Relaxed structures from a DFT study of one added water molecule (whole or as two hydroxyls) in amorphous In-Ga-Zn oxide (In:Ga:Zn = 1:2:1)

They can include metastable forms and reference structures, such as a clean host or a free molecule. Learned potentials proposed many of the starting structures, and made any amorphous part.

A periodic cell (Ga36In18O99Zn18), relaxed in r2SCAN:
171
Lattice="13.0268 0 0 0 13.0268 0 0 0 13.0268" pbc="T T T"
Ga 3.41 8.23 0.075
O 8.474 12.99 0.074
O 12.793 3.844 0.195
Ga 10.34 8.162 0.208
O 3.342 12.683 0.28
Ga 1.384 2.963 0.484
O 8.123 5.485 0.496
O 6.952 2.584 0.553
O 4.865 9.153 0.582
Ga 8.571 1.636 0.671
Ga 11.855 10.421 0.915
O 0.248 11.601 0.923
Ga 11.238 3.131 0.953
O 10.091 9.935 0.958
Zn 8.696 11.339 1.028
Ga 1.377 6.058 1.207
Ga 13.005 0.494 1.272
O 4.238 2.474 1.483
O 2.181 4.416 1.493
O 2.884 7.121 1.526
O 1.51 1.516 1.552
O 7.33 10.007 1.665
O 11.582 1.599 1.882
O 9.714 7.452 1.941
Ga 9.161 5.657 1.976
O 10.578 4.482 2.11
In 3.413 0.39 2.229
O 0.01 6.361 2.348
Ga 3.746 4.042 2.414
O 5.499 4.633 2.406
Zn 5.67 9.067 2.363
O 8.478 1.777 2.519
In 6.328 2.326 2.581
O 6.952 7.578 2.636
Ga 8.423 8.708 2.554
O 9.752 12.063 2.63
O 5.541 0.33 2.793
O 12.035 9.983 2.776
O 2.982 11.408 2.787
In 0.959 11.025 3.022
Zn 12.642 8.118 3.139
Ga 2.756 7.807 3.243
Ga 6.477 5.939 3.257
O 1.35 8.951 3.265
O 0.209 12.985 3.4
Ga 9.203 0.498 3.611
O 8.2 5.234 3.595
In 11.823 5.177 3.623
O 4.272 8.698 3.562
Ga 10.512 10.719 3.588
Zn 12.078 1.539 3.741
O 9.222 9.473 4.052
O 3.062 0.957 4.243
O 12.584 3.355 4.243
O 3.223 3.889 4.207
Ga 6.032 12.524 4.341
O 6.057 2.675 4.623
In 3.495 10.345 4.551
O 7.766 0.108 4.705
O 2.382 6.665 4.653
O 12.125 7.007 4.7
O 5.551 10.815 4.729
O 10.615 0.777 4.753
O 5.582 6.304 4.779
Zn 1.422 3.629 4.89
Zn 4.229 2.203 5.097
Zn 3.876 5.454 5.137
O 1.607 11.095 5.136
In 1.437 0.194 5.296
Ga 8.628 4.575 5.337
O 11.121 11.037 5.317
O 10.476 4.94 5.47
Ga 0.799 6.852 5.632
O 8.591 2.797 5.663
Ga 7.141 1.596 5.761
O 5.55 0.371 5.96
O 1.063 2.147 6.084
Zn 11.88 3.46 6.141
O 0.624 5.065 6.124
Zn 10.849 6.768 6.171
In 9.61 9.97 6.278
Ga 11.178 12.931 6.296
O 3.74 9.149 6.381
Ga 6.17 6.43 6.503
O 0.611 8.413 6.505
In 5.941 9.868 6.572
In 0.205 10.446 6.593
O 7.634 5.358 6.748
O 12.928 12.548 6.723
O 9.469 7.998 6.76
O 7.788 10.83 6.816
O 4.459 5.719 7.029
O 11.208 1.713 7.13
O 4.005 2.341 7.088
Zn 3.33 7.337 7.207
O 2.676 0.114 7.386
Zn 9.342 2.283 7.402
O 6.325 8.01 7.4
Ga 4.501 0.487 7.451
O 7.774 1.063 7.517
Ga 2.14 2.023 7.573
O 10.059 12.093 7.6
Ga 8.207 12.332 7.849
O 11.703 9.703 7.896
O 1.665 6.61 8.026
O 12.283 3.886 8.095
Ga 0.843 4.936 8.082
O 11.45 6.755 8.143
Ga 3.327 9.866 8.109
O 4.901 10.828 8.134
Zn 4.276 4.124 8.229
O 1.66 10.52 8.236
O 2.227 3.712 8.351
Zn 12.992 8.114 8.382
Ga 12.274 2.064 8.633
Ga 9.891 7.794 8.552
O 9.276 3.662 8.715
O 6.023 3.529 8.894
Zn 10.771 5.012 8.855
O 0.943 1.465 8.97
In 7.544 4.947 8.976
O 3.706 8.253 9.006
O 5.209 0.281 9.085
In 1.5 12.412 9.122
Zn 5.681 8.038 9.326
In 10.966 11.039 9.302
O 9.035 6.435 9.445
O 9.62 9.339 9.534
O 7.826 11.86 9.566
Zn 5.906 11.393 9.676
In 6.365 1.763 9.853
O 3.625 5.085 9.973
O 6.248 6.323 10.049
O 12.685 12.026 9.991
O 11.275 1.685 10.104
O 0.783 5.135 10.132
In 2.322 6.854 10.064
O 0.641 8.14 10.226
Zn 2.182 3.754 10.363
O 6.51 9.309 10.519
O 8.152 1.324 10.75
In 9.619 2.835 10.73
O 10.79 4.623 10.781
Ga 8.34 9.322 10.844
O 2.634 12.158 10.835
O 10.329 12.15 11.005
Ga 11.85 0.221 11.126
O 7.964 4.277 11.132
Ga 4.89 5.742 11.102
Ga 8.507 12.519 11.249
O 4.892 1.613 11.467
O 5.544 11.829 11.53
In 9.212 6.001 11.565
Ga 4.107 12.949 11.647
In 12.467 5.363 11.73
O 3.752 7.115 11.692
Ga 0.586 8.433 12.009
O 8.175 10.751 12.014
O 2.545 3.045 12.088
O 8.87 8.033 12.056
O 5.268 4.465 12.399
O 12.728 0.883 12.515
O 0.949 6.644 12.547
In 6.226 10.201 12.562
Zn 2.058 11.391 12.633
Ga 4.32 2.848 12.658
O 10.957 6.498 12.658
O 2.018 9.405 12.666
Ga 7.078 4.202 12.768
O 12.093 9.02 12.792
O 9.832 2.711 12.882

A periodic cell (Ga36H2In18O100Zn18), relaxed in r2SCAN:
174
Lattice="13.0268 0 0 0 13.0268 0 0 0 13.0268" pbc="T T T"
O 8.545 12.897 0.043
Ga 3.53 8.004 0.143
O 12.777 3.791 0.209
Ga 10.358 8.088 0.213
O 3.59 12.535 0.268
O 8.168 5.415 0.449
O 6.973 2.511 0.521
Ga 1.373 2.935 0.505
O 4.745 9.382 0.498
Ga 8.588 1.544 0.631
O 10.016 9.876 0.824
Zn 3.087 10.751 0.788
Ga 11.738 10.41 0.938
Ga 12.964 0.468 0.98
Ga 11.2 3.115 0.954
Zn 8.531 11.206 0.956
O 0.004 11.658 1.096
Ga 1.356 5.969 1.247
O 1.496 1.38 1.433
O 4.201 2.472 1.457
O 2.123 4.324 1.574
O 2.964 6.917 1.552
O 11.634 1.528 1.769
Ga 9.142 5.617 1.962
O 9.745 7.393 1.963
O 7.432 10.019 1.986
O 10.551 4.432 2.119
In 3.405 0.448 2.185
Zn 5.774 9.138 2.245
O 5.512 4.585 2.347
O 12.999 6.319 2.346
Ga 3.757 4.046 2.416
O 8.527 1.722 2.474
In 6.375 2.302 2.542
O 6.937 7.501 2.504
Ga 8.438 8.609 2.629
O 2.836 11.392 2.612
O 9.743 11.972 2.597
O 5.527 0.337 2.744
O 11.942 9.903 2.79
Zn 12.613 8.089 3.075
In 0.787 11.051 3.106
Ga 6.443 5.91 3.217
Ga 2.738 7.809 3.173
O 4.206 8.82 3.212
O 1.323 8.956 3.155
Ga 9.228 0.421 3.566
O 8.173 5.216 3.566
In 11.772 5.172 3.641
Ga 10.461 10.668 3.617
Zn 12.088 1.476 3.657
O 0.226 12.975 3.684
O 9.281 9.326 4.127
O 3.093 0.942 4.204
O 12.573 3.334 4.162
O 3.232 3.896 4.198
Ga 6.028 12.528 4.29
O 2.334 6.615 4.497
In 3.494 10.29 4.489
O 7.766 0.089 4.642
O 6.11 2.695 4.561
O 10.631 0.714 4.723
O 5.515 6.311 4.706
O 12.131 7.035 4.71
O 5.495 10.856 4.683
Zn 1.412 3.637 4.811
Zn 4.264 2.251 4.985
O 1.668 11.065 5.123
Zn 3.801 5.495 5.168
In 1.495 0.189 5.343
Ga 8.616 4.573 5.301
O 11.093 10.989 5.333
O 10.467 4.955 5.437
Ga 0.802 6.835 5.535
O 8.628 2.793 5.61
Ga 7.186 1.588 5.697
O 5.565 0.431 5.895
O 1.003 2.179 6.033
Zn 11.953 3.322 6.073
O 0.673 5.073 6.099
O 3.89 9.034 6.132
Zn 10.874 6.741 6.196
In 9.486 9.927 6.217
Ga 11.244 12.797 6.236
Ga 6.095 6.447 6.435
O 0.947 8.355 6.494
In 5.813 9.844 6.554
O 7.569 5.344 6.669
In 0.423 10.342 6.697
O 7.7 10.833 6.75
O 9.547 7.996 6.817
O 12.994 12.433 6.822
O 3.955 2.473 6.953
O 4.377 5.821 7.013
O 11.239 1.623 7.066
Zn 3.098 7.607 7.145
O 2.672 0.23 7.296
Ga 4.486 0.677 7.328
Zn 9.391 2.24 7.327
O 6.449 7.999 7.303
O 7.845 1.021 7.427
Ga 2.105 2.132 7.502
O 10.095 11.967 7.559
Ga 8.26 12.301 7.765
O 12.248 3.876 8.022
O 11.947 9.584 7.999
Ga 0.795 4.948 8.071
O 1.603 6.609 8.147
Zn 4.269 4.211 8.172
O 11.518 6.717 8.167
O 4.899 10.755 8.199
O 2.219 3.767 8.335
O 1.842 10.559 8.351
Zn 0.079 8.015 8.475
Ga 12.212 2.071 8.593
Ga 9.964 7.765 8.592
O 9.282 3.606 8.661
O 6.012 3.529 8.801
Zn 10.762 4.977 8.845
O 5.187 0.464 8.949
O 0.895 1.549 8.889
In 7.575 4.907 8.853
In 1.369 12.504 8.892
O 3.743 8.107 8.977
Ga 3.439 9.935 8.958
Zn 5.738 7.9 9.135
In 10.99 10.938 9.261
O 9.095 6.358 9.405
Zn 5.965 11.727 9.397
O 7.885 11.826 9.486
O 9.669 9.284 9.598
In 6.347 1.852 9.902
O 6.299 6.231 9.944
O 12.66 12.02 9.893
O 11.182 1.619 10.015
O 3.647 4.999 10.017
In 2.376 6.754 10.122
O 0.762 5.068 10.151
Zn 2.158 3.678 10.335
O 0.831 8.189 10.357
O 6.577 9.096 10.362
O 2.498 0.015 10.678
In 9.58 2.785 10.696
O 8.114 1.27 10.751
O 10.794 4.548 10.769
O 3.704 10.296 10.803
Ga 8.338 9.259 10.897
Ga 11.771 0.16 11.018
Ga 4.989 5.67 11.041
O 10.293 12.047 10.983
O 7.943 4.209 11.084
Ga 8.443 12.435 11.229
H 1.798 0.3 11.296
H 2.96 9.95 11.327
O 5.67 12.139 11.287
O 4.881 1.716 11.462
In 9.225 5.932 11.529
Ga 4.123 0.009 11.618
In 12.471 5.304 11.738
O 3.914 7.06 11.691
In 5.748 10.194 11.906
O 8.9 7.948 12.047
O 7.9 10.689 11.991
O 2.517 3.07 12.105
O 12.885 0.838 12.235
Ga 0.662 8.388 12.152
O 5.314 4.477 12.418
O 10.971 6.43 12.647
O 1.002 6.555 12.575
Ga 4.297 2.921 12.658
Ga 7.116 4.13 12.748
O 9.838 2.646 12.849
O 2.15 9.242 12.882
O 12.165 8.928 12.952

A periodic cell (Ga36H2In18O100Zn18), relaxed in HSE06:
174
Lattice="13.0268 0 0 0 13.0268 0 0 0 13.0268" pbc="T T T"
O 8.554 12.904 0.018
Ga 3.521 7.996 0.138
O 12.776 3.77 0.197
Ga 10.363 8.085 0.208
O 3.581 12.535 0.293
O 8.183 5.414 0.438
O 6.983 2.523 0.523
Ga 1.381 2.942 0.518
O 4.741 9.372 0.474
Ga 8.592 1.543 0.619
O 10.029 9.872 0.83
Zn 3.088 10.744 0.803
Zn 8.54 11.206 0.936
Ga 12.974 0.459 0.961
Ga 11.2 3.119 0.96
Ga 11.751 10.391 0.957
O 13.021 11.655 1.129
Ga 1.341 5.97 1.278
O 1.495 1.379 1.427
O 4.203 2.472 1.461
O 2.121 4.327 1.586
O 2.945 6.93 1.556
O 11.653 1.527 1.75
O 9.727 7.388 1.941
O 7.423 10.009 1.942
Ga 9.145 5.609 1.957
O 10.564 4.438 2.123
In 3.392 0.445 2.197
Zn 5.765 9.125 2.214
O 5.494 4.607 2.322
Ga 3.76 4.045 2.412
O 12.991 6.294 2.389
O 8.522 1.7 2.459
In 6.378 2.277 2.525
O 6.917 7.498 2.478
Ga 8.417 8.599 2.587
O 2.823 11.396 2.622
O 9.725 11.97 2.593
O 5.508 0.338 2.747
O 11.936 9.9 2.811
Zn 12.621 8.081 3.107
O 1.317 8.966 3.141
In 0.784 11.051 3.125
Ga 6.429 5.913 3.197
Ga 2.732 7.827 3.172
O 4.193 8.844 3.198
O 8.148 5.214 3.536
Ga 9.228 0.415 3.565
Zn 12.087 1.457 3.638
Ga 10.429 10.649 3.592
In 11.75 5.164 3.683
O 0.234 12.965 3.71
O 9.242 9.31 4.092
O 3.079 0.942 4.208
O 12.575 3.332 4.171
O 3.249 3.9 4.191
Ga 6.017 12.549 4.299
O 6.113 2.685 4.524
O 2.343 6.628 4.489
In 3.507 10.304 4.483
O 7.756 0.103 4.626
O 10.629 0.719 4.723
O 5.529 6.314 4.7
O 12.165 7.038 4.745
O 5.486 10.887 4.706
Zn 1.43 3.646 4.789
Zn 4.269 2.249 4.977
O 1.686 11.055 5.131
Zn 3.811 5.512 5.154
Ga 8.592 4.607 5.285
O 10.986 10.996 5.317
In 1.5 0.173 5.353
O 10.403 5.053 5.379
O 8.614 2.832 5.606
Ga 0.825 6.823 5.551
Ga 7.199 1.603 5.679
O 5.561 0.466 5.892
O 1.013 2.18 6.027
Zn 12.111 3.173 6.096
O 0.723 5.06 6.108
O 3.902 9.061 6.12
Zn 10.854 6.779 6.186
In 9.4 9.926 6.16
Ga 11.236 12.76 6.223
Ga 6.084 6.464 6.433
O 1.033 8.347 6.498
In 5.795 9.866 6.567
O 7.548 5.355 6.673
In 0.507 10.327 6.744
O 7.675 10.859 6.749
O 9.544 8.039 6.824
O 12.993 12.397 6.78
O 3.944 2.489 6.945
O 4.372 5.835 7.004
O 11.248 1.594 7.087
Zn 3.075 7.65 7.142
O 2.677 0.246 7.306
Ga 4.49 0.711 7.328
Zn 9.403 2.261 7.301
O 6.439 8.02 7.287
O 7.873 1.021 7.389
Ga 2.104 2.133 7.506
O 10.1 11.965 7.571
Ga 8.275 12.313 7.765
O 12.264 3.857 8.021
O 12.023 9.584 8.014
Ga 0.807 4.928 8.082
Zn 4.273 4.227 8.17
O 1.571 6.598 8.17
O 11.484 6.723 8.165
O 4.914 10.734 8.236
O 2.221 3.749 8.359
O 1.885 10.594 8.378
Zn 0.061 7.985 8.508
Ga 12.2 2.059 8.622
Ga 9.934 7.763 8.592
O 9.283 3.609 8.662
O 6.013 3.529 8.824
In 7.574 4.901 8.85
Zn 10.767 4.971 8.837
O 5.2 0.493 8.939
O 0.885 1.536 8.872
In 1.389 12.518 8.92
O 3.735 8.107 8.977
Ga 3.457 9.933 8.999
Zn 5.747 7.904 9.128
In 11.006 10.924 9.228
O 9.073 6.362 9.408
Zn 5.957 11.762 9.407
O 7.873 11.854 9.478
O 9.679 9.287 9.592
O 12.651 12.035 9.846
In 6.335 1.864 9.93
O 6.279 6.218 9.918
O 3.64 5.008 10.014
O 11.186 1.634 10.053
In 2.378 6.753 10.114
O 0.758 5.061 10.173
Zn 2.162 3.694 10.361
O 0.84 8.167 10.382
O 6.588 9.07 10.387
O 2.488 0.01 10.711
O 8.113 1.285 10.741
In 9.576 2.799 10.698
O 10.795 4.555 10.764
O 3.702 10.272 10.835
Ga 8.351 9.264 10.894
O 10.299 12.035 10.95
Ga 11.77 0.141 11.003
Ga 4.985 5.669 11.034
O 7.954 4.221 11.087
Ga 8.462 12.441 11.209
H 1.782 0.274 11.327
O 5.639 12.122 11.297
H 2.965 9.922 11.361
O 4.88 1.704 11.483
In 9.235 5.937 11.521
Ga 4.113 0.006 11.651
In 12.468 5.292 11.748
O 3.898 7.04 11.696
In 5.761 10.186 11.902
O 8.923 7.951 12.031
O 7.902 10.698 11.97
O 2.529 3.073 12.125
O 12.914 0.768 12.213
Ga 0.662 8.369 12.17
O 5.325 4.467 12.395
O 10.975 6.432 12.63
O 0.973 6.545 12.613
Ga 4.305 2.922 12.667
Ga 7.123 4.139 12.745
O 9.842 2.647 12.851
O 2.147 9.235 12.881
O 12.168 8.925 12.956

A periodic cell (Ga36In18O99Zn18), relaxed in HSE06:
171
Lattice="13.0268 0 0 0 13.0268 0 0 0 13.0268" pbc="T T T"
O 8.482 12.995 0.049
Ga 3.412 8.212 0.068
O 12.797 3.831 0.195
Ga 10.355 8.16 0.2
O 3.356 12.658 0.317
Ga 1.395 2.969 0.496
O 8.139 5.485 0.492
O 4.871 9.134 0.545
O 6.961 2.595 0.554
Ga 8.571 1.634 0.657
O 10.106 9.935 0.946
Ga 11.867 10.411 0.931
Ga 11.238 3.132 0.957
Zn 8.698 11.334 0.998
O 0.238 11.605 0.953
Ga 13.003 0.496 1.241
Ga 1.379 6.052 1.225
O 1.509 1.501 1.533
O 4.245 2.477 1.489
O 2.187 4.413 1.504
O 2.875 7.128 1.531
O 7.322 9.993 1.619
O 11.601 1.601 1.875
O 9.704 7.453 1.921
Ga 9.167 5.658 1.973
O 10.59 4.492 2.113
In 3.401 0.375 2.25
Zn 5.65 9.045 2.327
Ga 3.753 4.038 2.424
O 5.489 4.649 2.398
O 0.018 6.347 2.369
O 8.467 1.755 2.502
Ga 8.399 8.696 2.505
In 6.325 2.29 2.563
O 6.937 7.57 2.612
O 9.729 12.056 2.617
O 5.523 0.316 2.795
O 12.023 9.985 2.793
O 2.955 11.413 2.817
In 0.942 11.035 3.055
Ga 6.476 5.937 3.25
Ga 2.745 7.829 3.238
Zn 12.646 8.113 3.151
O 1.339 8.965 3.254
O 0.22 12.987 3.438
Ga 9.191 0.485 3.601
In 11.826 5.173 3.634
O 8.204 5.252 3.593
O 4.257 8.724 3.551
Ga 10.485 10.712 3.566
Zn 12.071 1.53 3.738
O 9.181 9.467 4.007
O 3.054 0.953 4.249
O 3.225 3.897 4.21
O 12.577 3.359 4.251
Ga 6.01 12.535 4.354
O 6.059 2.657 4.586
O 2.387 6.685 4.646
In 3.489 10.35 4.563
O 7.748 0.109 4.686
O 10.597 0.77 4.742
O 12.14 6.997 4.709
O 5.596 6.306 4.776
O 5.523 10.838 4.766
Zn 1.42 3.626 4.901
Zn 4.23 2.206 5.091
Zn 3.879 5.474 5.125
O 1.615 11.086 5.161
In 1.433 0.186 5.3
Ga 8.624 4.593 5.336
O 11.016 11.034 5.313
O 10.471 4.952 5.463
Ga 0.811 6.854 5.634
Ga 7.149 1.6 5.741
O 8.576 2.821 5.665
O 5.541 0.399 5.96
O 1.071 2.134 6.081
Zn 11.866 3.451 6.139
O 0.65 5.071 6.13
Zn 10.863 6.771 6.177
In 9.49 9.949 6.174
Ga 11.155 12.899 6.274
O 3.738 9.163 6.4
Ga 6.168 6.439 6.5
O 0.645 8.407 6.517
In 5.911 9.881 6.588
In 0.257 10.439 6.653
O 12.906 12.52 6.675
O 7.63 5.37 6.751
O 9.491 8.021 6.757
O 7.754 10.846 6.81
O 4.461 5.729 7.02
O 11.202 1.708 7.116
O 3.998 2.362 7.081
Zn 3.328 7.34 7.227
O 2.687 0.134 7.418
Zn 9.335 2.286 7.398
O 6.324 8.024 7.381
Ga 4.505 0.531 7.455
O 7.791 1.052 7.479
Ga 2.132 2.022 7.574
O 10.059 12.097 7.61
Ga 8.217 12.335 7.848
O 1.667 6.597 8.049
O 11.795 9.697 7.957
O 12.286 3.885 8.086
Ga 0.851 4.924 8.085
O 11.44 6.758 8.143
Ga 3.342 9.862 8.137
Zn 4.283 4.131 8.227
O 4.91 10.813 8.167
O 1.699 10.555 8.269
O 2.224 3.699 8.365
Zn 13.001 8.098 8.404
Ga 9.894 7.805 8.548
Ga 12.261 2.059 8.618
O 9.275 3.666 8.719
O 6.032 3.532 8.918
Zn 10.776 5.011 8.861
O 0.925 1.461 8.956
In 7.553 4.946 8.979
O 3.711 8.245 9.018
O 5.228 0.312 9.076
In 1.521 12.433 9.16
Zn 5.699 8.038 9.323
In 10.981 11.041 9.273
O 9.037 6.443 9.442
O 9.629 9.349 9.521
O 7.817 11.881 9.56
Zn 5.905 11.434 9.683
In 6.353 1.78 9.89
O 3.624 5.076 9.975
O 6.239 6.309 10.029
O 12.684 12.051 9.961
O 11.267 1.7 10.095
O 0.778 5.126 10.147
In 2.327 6.837 10.068
O 0.666 8.119 10.251
Zn 2.179 3.754 10.375
O 6.537 9.285 10.533
O 8.152 1.34 10.741
In 9.62 2.846 10.731
O 10.794 4.626 10.785
Ga 8.363 9.328 10.839
O 2.628 12.188 10.873
O 10.331 12.151 10.966
Ga 11.84 0.226 11.096
O 7.98 4.294 11.138
Ga 4.893 5.732 11.093
Ga 8.521 12.527 11.23
O 4.896 1.599 11.498
O 5.519 11.803 11.539
In 9.227 6.008 11.557
In 12.47 5.349 11.74
O 3.743 7.087 11.695
Ga 4.11 12.942 11.693
O 8.902 8.037 12.039
Ga 0.595 8.412 12.026
O 8.176 10.758 11.998
O 2.555 3.047 12.103
O 5.283 4.457 12.384
O 12.71 0.859 12.496
In 6.236 10.179 12.538
O 10.967 6.499 12.642
O 0.938 6.627 12.571
Ga 4.327 2.854 12.67
O 2.025 9.389 12.668
Zn 2.071 11.374 12.655
Ga 7.09 4.211 12.768
O 12.115 9.007 12.82
O 9.837 2.711 12.884

A periodic cell (Ga36H2In18O100Zn18), relaxed in r2SCAN:
174
Lattice="13.0268 0 0 0 13.0268 0 0 0 13.0268" pbc="T T T"
O 8.522 12.896 0.11
O 12.753 3.776 0.198
Ga 3.493 8.018 0.19
Ga 10.314 8.078 0.246
Ga 1.363 2.993 0.532
O 8.111 5.345 0.502
O 5.01 8.981 0.514
O 6.939 2.467 0.554
Ga 8.569 1.546 0.695
O 10.004 9.849 0.944
Ga 11.746 10.358 0.944
Ga 11.184 3.145 0.986
Zn 8.531 11.208 1.044
O 0.006 11.619 1.025
Ga 12.96 0.429 1.335
Ga 1.375 6.022 1.281
O 1.548 1.38 1.372
O 2.162 4.358 1.521
O 4.271 2.494 1.569
O 2.98 6.922 1.659
O 11.599 1.581 1.839
Ga 9.118 5.621 1.988
O 9.747 7.381 2.007
In 3.524 0.43 2.118
O 10.555 4.459 2.148
O 7.445 10.06 2.138
Zn 5.794 9.072 2.308
Ga 3.791 4.091 2.387
O 5.548 4.625 2.414
O 8.52 1.736 2.539
O 0.048 6.327 2.452
In 6.366 2.34 2.599
O 7.035 7.523 2.643
O 3 11.485 2.624
Ga 8.514 8.662 2.727
O 9.791 11.996 2.673
O 5.612 0.318 2.772
O 12.035 9.906 2.803
In 0.983 11.004 2.89
Zn 12.677 8.103 3.199
O 1.407 8.934 3.233
Ga 6.495 5.928 3.278
Ga 2.809 7.782 3.307
O 4.303 8.758 3.448
O 0.232 13.013 3.39
Ga 9.232 0.435 3.626
O 8.2 5.176 3.619
Zn 12.063 1.54 3.74
In 11.774 5.191 3.667
Ga 10.571 10.69 3.655
O 3.1 0.968 4.156
O 12.582 3.358 4.204
O 3.221 3.917 4.176
O 9.42 9.347 4.21
Ga 6.087 12.52 4.327
In 3.514 10.384 4.45
O 6.072 2.689 4.631
O 7.801 0.109 4.749
O 5.537 10.849 4.738
O 10.645 0.752 4.777
Zn 1.423 3.636 4.839
O 5.561 6.325 4.767
O 2.429 6.723 4.788
O 12.121 7.004 4.766
Zn 4.233 2.21 5.049
O 1.614 11.088 5.029
In 1.484 0.189 5.213
Zn 3.893 5.412 5.159
Ga 8.644 4.562 5.353
O 11.23 11.034 5.368
O 10.49 4.925 5.507
O 8.601 2.783 5.688
Ga 0.784 6.822 5.692
Ga 7.143 1.608 5.774
O 5.585 0.381 5.954
O 1.054 2.138 6.017
Zn 11.958 3.454 6.147
O 0.614 5.022 6.135
Zn 10.838 6.754 6.239
O 3.752 9.163 6.323
In 9.714 9.921 6.35
Ga 11.256 12.915 6.315
Ga 6.174 6.42 6.484
In 5.962 9.849 6.526
In 0.205 10.41 6.521
O 0.609 8.399 6.551
O 7.674 5.4 6.726
O 7.84 10.8 6.789
O 13.017 12.523 6.761
O 9.462 7.963 6.863
O 3.987 2.338 7.039
O 4.468 5.72 7.027
O 11.244 1.693 7.146
Zn 3.292 7.333 7.114
O 2.672 0.119 7.266
Ga 4.481 0.486 7.4
Zn 9.39 2.277 7.387
O 6.335 8 7.372
Ga 2.126 2.045 7.512
O 7.784 1.054 7.567
O 10.116 12.092 7.601
Ga 8.274 12.309 7.796
O 11.668 9.69 7.897
O 1.651 6.592 8.03
O 12.269 3.888 8.122
Ga 0.84 4.923 8.124
Ga 3.359 9.837 8.078
O 4.904 10.86 8.061
Zn 4.293 4.11 8.207
O 11.468 6.743 8.217
O 1.68 10.484 8.195
O 2.23 3.702 8.335
Zn 13.006 8.119 8.446
O 6.129 3.532 8.577
Ga 9.905 7.773 8.645
Ga 12.255 2.082 8.672
O 9.278 3.611 8.739
O 0.926 1.479 8.911
In 7.564 4.961 8.948
Zn 10.757 4.994 8.897
O 3.71 8.194 8.928
In 1.375 12.421 8.875
O 5.233 0.323 9.039
Zn 5.654 7.917 9.273
In 10.901 10.982 9.345
O 9.053 6.379 9.492
Zn 6.077 11.35 9.476
O 7.969 11.781 9.518
In 6.593 1.821 9.567
O 9.624 9.277 9.683
O 12.657 11.999 9.918
O 3.652 5.027 9.951
O 6.234 6.25 10.079
In 2.368 6.84 10.062
O 11.306 1.659 10.168
O 0.807 5.098 10.158
O 0.666 8.093 10.3
O 6.496 9.293 10.336
Zn 2.228 3.727 10.371
O 2.685 12.716 10.545
O 8.185 1.236 10.723
In 9.604 2.779 10.762
O 10.776 4.557 10.812
Ga 4.409 0.238 11.025
Ga 8.272 9.258 10.961
H 3.212 11.167 10.95
Ga 11.84 0.137 11.101
O 5.022 1.991 11.059
O 7.908 4.187 11.125
O 10.318 12.076 11.092
Ga 4.898 5.601 11.153
O 3.595 10.275 11.163
O 5.761 12.083 11.298
Ga 8.431 12.428 11.298
In 9.166 5.911 11.613
In 12.455 5.321 11.737
O 3.777 6.99 11.72
H 2.894 9.858 11.784
Zn 1.878 0.56 12.113
O 2.453 2.836 12.056
O 8.816 7.937 12.111
Ga 0.61 8.342 12.113
In 5.706 10.222 12.117
O 7.903 10.679 12.081
O 12.994 0.7 12.399
O 5.184 4.357 12.491
O 0.922 6.524 12.62
Ga 4.307 2.511 12.674
O 10.921 6.413 12.69
Ga 6.998 4.096 12.762
O 2.085 9.122 12.821
O 3.731 0.555 12.892
O 9.83 2.626 12.898
O 12.086 8.927 12.867
